Relaxed structures: I-42m Cu2CdGeSe4(001) on Fm-3m Li2Se(110)

3 cells of Cu2CdGeSe4(001) on 4 of Li2Se(110), with [1-10] along [1-10]; the film is strained by +3.5% and −2.4% in the plane and −0.7% along its normal. The learned potential PET-MAD placed the film on the substrate, for up to three pairs of terminations. DFT then relaxed up to 6 Å on each side of the interface, with the rest of the substrate held and the rest of the film rigid, and the same atoms of each slab alone.

The interface (12 Cd, 24 Cu, 12 Ge, 72 Li and 84 Se atoms), relaxed in r2SCAN+rVV10:
204
Lattice="-8.4201 0 0 -4.2101 -11.9079 0 0 0 51.84" pbc="T T F"
Se -8.416 -5.955 6.503
Se -4.207 -5.955 6.503
Se -8.416 -0.001 6.503
Se -4.207 -0.001 6.503
Li -10.523 -10.586 6.607
Li -6.313 -10.586 6.607
Li -10.521 -7.279 6.601
Li -6.311 -7.279 6.601
Li -6.313 -4.632 6.607
Li -2.103 -4.632 6.607
Li -6.311 -1.325 6.601
Li -2.101 -1.325 6.601
Se -10.522 -8.931 8.546
Se -6.312 -8.931 8.546
Se -6.312 -2.977 8.546
Se -2.102 -2.977 8.546
Li -8.421 -10.443 8.585
Li -4.211 -10.443 8.585
Li -8.42 -7.419 8.589
Li -4.21 -7.419 8.589
Li -8.421 -4.489 8.585
Li -4.211 -4.489 8.585
Li -8.42 -1.465 8.589
Li -4.21 -1.465 8.589
Li -10.525 -10.421 10.682
Li -6.315 -10.421 10.682
Li -10.521 -7.438 10.683
Li -6.311 -7.438 10.683
Se -8.419 -5.954 10.699
Se -4.209 -5.954 10.699
Li -6.315 -4.467 10.682
Li -2.105 -4.467 10.682
Li -6.311 -1.484 10.683
Li -2.101 -1.484 10.683
Se -8.419 0 10.699
Se -4.209 0 10.699
Li -8.42 -10.419 12.777
Li -4.21 -10.419 12.777
Se -10.525 -8.931 12.777
Se -6.315 -8.931 12.777
Li -8.42 -7.442 12.777
Li -4.21 -7.442 12.777
Li -8.42 -4.465 12.777
Li -4.21 -4.465 12.777
Se -6.315 -2.977 12.777
Se -2.105 -2.977 12.777
Li -8.42 -1.489 12.777
Li -4.21 -1.489 12.777
Li -10.525 -10.419 14.882
Li -6.315 -10.419 14.882
Li -10.525 -7.442 14.882
Li -6.315 -7.442 14.882
Se -8.42 -5.954 14.882
Se -4.21 -5.954 14.882
Li -6.315 -4.465 14.882
Li -2.105 -4.465 14.882
Li -6.315 -1.489 14.882
Li -2.105 -1.489 14.882
Se -4.21 0 14.882
Se 0 0 14.882
Li -8.42 -10.419 16.987
Li -4.21 -10.419 16.987
Se -10.525 -8.931 16.987
Se -6.315 -8.931 16.987
Li -8.42 -7.442 16.987
Li -4.21 -7.442 16.987
Li -8.42 -4.465 16.987
Li -4.21 -4.465 16.987
Se -6.315 -2.977 16.987
Se -2.105 -2.977 16.987
Li -8.42 -1.489 16.987
Li -4.21 -1.489 16.987
Se -4.212 -11.883 19.042
Li -2.119 -4.507 19.042
Li -6.305 -1.455 19.042
Se -8.42 -11.877 19.101
Li -10.52 -10.401 19.119
Li -6.321 -10.401 19.111
Li -10.524 -7.468 19.122
Li -6.317 -7.466 19.116
Se -8.419 -5.974 19.086
Se -4.211 -6.002 19.073
Li -6.301 -4.494 19.059
Li -2.117 -1.468 19.059
Li -4.185 -4.528 21.128
Li -8.424 -4.383 21.098
Se -6.289 -2.958 21.112
Se -2.143 -3.021 21.109
Li -8.394 -1.516 21.056
Li -4.239 -1.523 21.129
Li -4.225 -10.46 21.187
Li -8.406 -7.411 21.219
Li -8.403 -10.417 21.259
Se -10.507 -8.935 21.333
Se -6.331 -8.935 21.318
Li -4.217 -7.459 21.251
Li -2.071 -1.424 22.913
Li -6.179 -4.468 23.017
Se -8.453 -0.156 23.096
Se -8.427 -5.701 23.197
Li -10.646 -10.615 23.31
Li -10.496 -7.256 23.315
Li -6.386 -7.278 23.312
Se -4.243 -5.963 23.266
Li -6.377 -1.525 23.335
Se -4.235 -0.099 23.295
Li -6.232 -10.581 23.364
Li -2.254 -4.434 23.363
Cu -7.201 -5.162 25.189
Cu -2.985 -0.785 25.222
Se -6.392 -3.068 25.695
Se -2.552 -3.03 25.732
Cu -10.72 -9.054 25.93
Se -10.851 -11.277 26.04
Se -6.71 -7.292 26.044
Se -10.523 -6.835 26.003
Se -6.269 -10.742 26.068
Cd -8.689 -3.132 27.131
Ge -4.467 -3.151 27.221
Cd -8.549 -11.039 27.421
Cd -4.427 -7.147 27.36
Ge -4.384 -11.101 27.454
Ge -8.6 -7.099 27.455
Se -4.412 -4.956 28.829
Se -4.429 -1.349 28.848
Se -8.599 -5.179 28.868
Se -8.647 -1.1 28.872
Se -4.363 -9.258 28.974
Se -8.611 -8.916 29.001
Cu -6.494 -5.117 30.044
Cu -2.303 -5.12 30.03
Cu -6.525 -1.159 30.036
Cu -2.338 -1.152 30.043
Cu -10.705 -9.088 30.107
Cu -6.476 -9.094 30.082
Se -10.549 -11.076 31.387
Se -6.684 -11.073 31.393
Se -10.894 -7.104 31.393
Se -6.338 -7.107 31.387
Se -6.684 -3.135 31.393
Se -2.128 -3.138 31.387
Ge -8.618 -11.077 32.839
Cd -4.404 -11.081 32.807
Cd -8.615 -7.112 32.807
Ge -4.408 -7.108 32.839
Ge -8.618 -3.139 32.839
Cd -4.404 -3.143 32.807
Se -8.618 -9.239 34.367
Se -4.411 -8.951 34.363
Se -4.408 -5.269 34.367
Se -8.621 -4.981 34.363
Se -8.618 -1.3 34.367
Se -4.411 -1.012 34.363
Cu -10.728 -9.092 35.545
Cu -6.514 -9.088 35.549
Cu -6.518 -5.123 35.545
Cu -2.304 -5.119 35.549
Cu -2.308 -1.154 35.545
Cu -6.514 -1.149 35.549
Se -10.894 -11.073 36.876
Se -6.338 -11.076 36.87
Se -10.549 -7.107 36.87
Se -6.684 -7.104 36.876
Se -6.338 -3.138 36.87
Se -2.474 -3.135 36.876
Cd -8.615 -11.081 38.29
Ge -4.408 -11.077 38.322
Ge -8.618 -7.108 38.322
Cd -4.404 -7.112 38.29
Cd -8.615 -3.143 38.29
Ge -4.408 -3.139 38.322
Se -4.408 -9.239 39.85
Se -8.621 -8.951 39.846
Se -8.618 -5.269 39.85
Se -4.411 -4.981 39.846
Se -4.408 -1.3 39.85
Se -8.621 -1.012 39.846
Cu -10.724 -9.088 41.032
Cu -6.518 -9.092 41.028
Cu -6.514 -5.119 41.032
Cu -2.308 -5.123 41.028
Cu -6.518 -1.154 41.028
Cu -2.304 -1.149 41.032
Se -10.546 -11.078 42.337
Se -6.689 -11.07 42.343
Se -10.899 -7.101 42.343
Se -6.336 -7.109 42.337
Se -6.689 -3.132 42.343
Se -2.126 -3.139 42.337
Ge -8.619 -11.08 43.799
Cd -4.407 -11.078 43.794
Cd -8.617 -7.109 43.794
Ge -4.409 -7.111 43.799
Ge -8.619 -3.142 43.799
Cd -4.407 -3.14 43.794
Se -8.752 -9.264 45.336
Se -4.271 -8.925 45.339
Se -4.542 -5.295 45.336
Se -8.481 -4.955 45.339
Se -8.752 -1.326 45.336
Se -4.271 -0.986 45.339
Cu -6.513 -9.092 45.373
Cu -2.303 -5.122 45.373
Cu -6.513 -1.153 45.373

The strained slab of I-42m Cu2CdGeSe4(001) alone (12 Cd, 24 Cu, 12 Ge and 48 Se atoms), relaxed in r2SCAN+rVV10:
96
Lattice="-8.4201 0 0 -4.2101 -11.9079 0 0 0 33.6" pbc="T T F"
Cu -10.73 -9.092 6.993
Cu -6.52 -5.122 6.993
Cu -2.31 -1.153 6.993
Se -10.968 -11.302 7.076
Se -6.271 -10.853 7.078
Se -6.758 -7.332 7.076
Se -10.48 -6.884 7.078
Se -2.548 -3.363 7.076
Se -6.271 -2.914 7.078
Cd -8.619 -11.083 8.449
Cd -4.409 -7.114 8.449
Cd -8.619 -3.145 8.449
Ge -4.409 -11.082 8.595
Ge -8.618 -7.113 8.595
Ge -4.408 -3.143 8.595
Se -4.399 -9.218 10.095
Se -8.631 -8.978 10.094
Se -8.609 -5.249 10.095
Se -4.421 -5.009 10.094
Se -4.399 -1.28 10.095
Se -8.631 -1.039 10.094
Cu -10.725 -9.095 11.265
Cu -6.516 -9.099 11.253
Cu -6.515 -5.126 11.265
Cu -2.305 -5.13 11.253
Cu -6.516 -1.161 11.253
Cu -2.305 -1.157 11.265
Se -10.554 -11.084 12.586
Se -6.69 -11.081 12.592
Se -10.9 -7.112 12.592
Se -6.344 -7.115 12.586
Se -6.69 -3.142 12.592
Se -2.134 -3.145 12.586
Ge -8.623 -11.085 14.038
Cd -4.41 -11.089 14.006
Cd -8.62 -7.12 14.006
Ge -4.413 -7.116 14.038
Cd -4.41 -3.151 14.006
Ge -8.623 -3.147 14.038
Se -8.624 -9.246 15.566
Se -4.417 -8.958 15.562
Se -4.414 -5.277 15.566
Se -8.627 -4.989 15.562
Se -8.624 -1.308 15.566
Se -4.416 -1.02 15.562
Cu -10.733 -9.1 16.744
Cu -6.519 -9.096 16.748
Cu -6.524 -5.131 16.744
Cu -2.309 -5.127 16.748
Cu -6.519 -1.157 16.748
Cu -2.313 -1.161 16.744
Se -10.9 -11.081 18.074
Se -6.344 -11.084 18.068
Se -10.554 -7.115 18.068
Se -6.69 -7.112 18.074
Se -6.344 -3.145 18.068
Se -2.479 -3.142 18.074
Cd -8.62 -11.089 19.489
Ge -4.413 -11.085 19.52
Ge -8.623 -7.116 19.52
Cd -4.41 -7.12 19.489
Cd -8.62 -3.151 19.489
Ge -4.413 -3.147 19.52
Se -4.414 -9.246 21.048
Se -8.627 -8.958 21.045
Se -8.624 -5.277 21.048
Se -4.417 -4.989 21.045
Se -4.414 -1.308 21.048
Se -8.627 -1.02 21.045
Cu -10.729 -9.096 22.231
Cu -6.524 -9.1 22.227
Cu -6.519 -5.127 22.231
Cu -2.313 -5.131 22.227
Cu -6.524 -1.161 22.227
Cu -2.309 -1.157 22.231
Se -10.551 -11.086 23.536
Se -6.695 -11.078 23.542
Se -10.905 -7.109 23.542
Se -6.341 -7.116 23.536
Se -6.695 -3.139 23.542
Se -2.131 -3.147 23.536
Ge -8.624 -11.088 24.998
Cd -4.412 -11.086 24.993
Cd -8.622 -7.117 24.993
Ge -4.414 -7.119 24.998
Ge -8.624 -3.149 24.998
Cd -4.412 -3.147 24.993
Se -8.758 -9.272 26.535
Se -4.277 -8.932 26.538
Se -4.548 -5.303 26.535
Se -8.487 -4.963 26.538
Se -8.758 -1.333 26.535
Se -4.277 -0.994 26.538
Cu -6.518 -9.099 26.572
Cu -2.308 -5.13 26.572
Cu -6.518 -1.161 26.572
